Relaxed structures: Zn0.5625Cd0.4375Se/Zn0.8125Cd0.1875Se on Zn0.75Cd0.25Se(001)

Each layer is strained to the substrate's lattice, and an alloy is one quasirandom cell.

A superlattice of the two layers (Cd16Se48Zn32), relaxed in r2SCAN:
96
Lattice="8.1515 0 0 0 8.1515 0 0 0 34.9501" pbc="T T T"
Zn 0.038 0.035 0.715
Zn 4.029 0.05 0.66
Zn 0.051 4.018 0.73
Cd 4.031 4.026 0.723
Se 6.093 0.009 1.976
Se 2.05 0.118 2.118
Se 6.222 4.076 2.152
Se 1.935 3.951 2.297
Zn 2.02 1.966 3.713
Cd 6.115 1.976 3.714
Cd 2.028 6.171 3.697
Cd 6.122 6.186 3.701
Se 0.109 1.907 5.221
Se 3.954 1.925 5.206
Se 4.075 6.22 5.338
Se -0.001 6.218 5.353
Zn 0.031 0.03 6.774
Zn 4.028 0.039 6.775
Cd 0.045 4.02 6.767
Cd 4.028 4.031 6.77
Se 6.117 0.121 8.097
Se 2.019 0.008 8.225
Se 6.113 3.962 8.339
Se 2.035 4.083 8.466
Zn 2.019 1.978 9.71
Zn 6.137 1.965 9.706
Zn 2.014 6.19 9.714
Cd 6.143 6.191 9.709
Se 4.077 1.903 11.039
Se 0.003 2.009 11.125
Se 3.962 6.238 11.165
Se 0.118 6.123 11.253
Zn 0.03 0.031 12.579
Zn 4.034 0.039 12.604
Zn 0.045 4.027 12.557
Cd 4.038 4.03 12.567
Se 6.121 0.008 13.892
Se 2.016 0.116 14.016
Se 6.231 4.078 13.994
Se 1.927 3.955 14.123
Zn 1.986 1.997 15.578
Cd 6.158 2.006 15.596
Cd 1.991 6.146 15.566
Cd 6.167 6.157 15.584
Se 3.953 1.933 17.017
Se 0.121 2.032 17.158
Se 4.074 6.229 17.155
Se 0.01 6.105 17.294
Zn 0.036 0.035 18.58
Zn 4.023 0.051 18.578
Zn 0.052 4.031 18.602
Cd 4.03 4.037 18.578
Se 6.113 0.135 19.878
Se 2.018 0.011 20.028
Se 6.219 3.945 20.007
Se 1.939 4.075 20.157
Cd 6.151 6.157 21.403
Zn 2.003 2.002 21.473
Zn 6.156 1.993 21.458
Zn 1.992 6.159 21.459
Se 4.085 1.932 22.781
Se 8.149 2.027 22.907
Se 3.98 6.224 22.859
Se 0.087 6.118 22.986
Zn 0.011 0.017 24.314
Zn 4.061 0.023 24.311
Zn 0.015 4.054 24.322
Cd 4.073 4.055 24.312
Se 2.027 0.015 25.703
Se 6.122 0.002 25.681
Se 1.939 4.073 25.824
Se 6.222 4.077 25.807
Zn 2.007 2.006 27.122
Zn 6.153 2.001 27.119
Zn 2.002 6.156 27.122
Zn 6.151 6.155 27.121
Se 4.072 1.939 28.422
Se 4.076 6.224 28.438
Se 0.013 2.024 28.536
Se 0.001 6.125 28.557
Zn 0.015 0.011 29.925
Zn 4.053 0.017 29.922
Zn 0.02 4.062 29.918
Cd 4.053 4.074 29.931
Se 6.119 0.087 31.26
Se 2.022 8.147 31.338
Se 6.227 3.981 31.378
Se 1.925 4.085 31.456
Zn 1.998 2.006 32.765
Zn 6.161 1.997 32.779
Cd 6.163 6.148 32.838
Zn 1.99 6.151 32.785
Se 4.073 1.948 34.074
Se 0.011 2.021 34.222
Se 3.946 6.205 34.225
Se 0.136 6.107 34.374
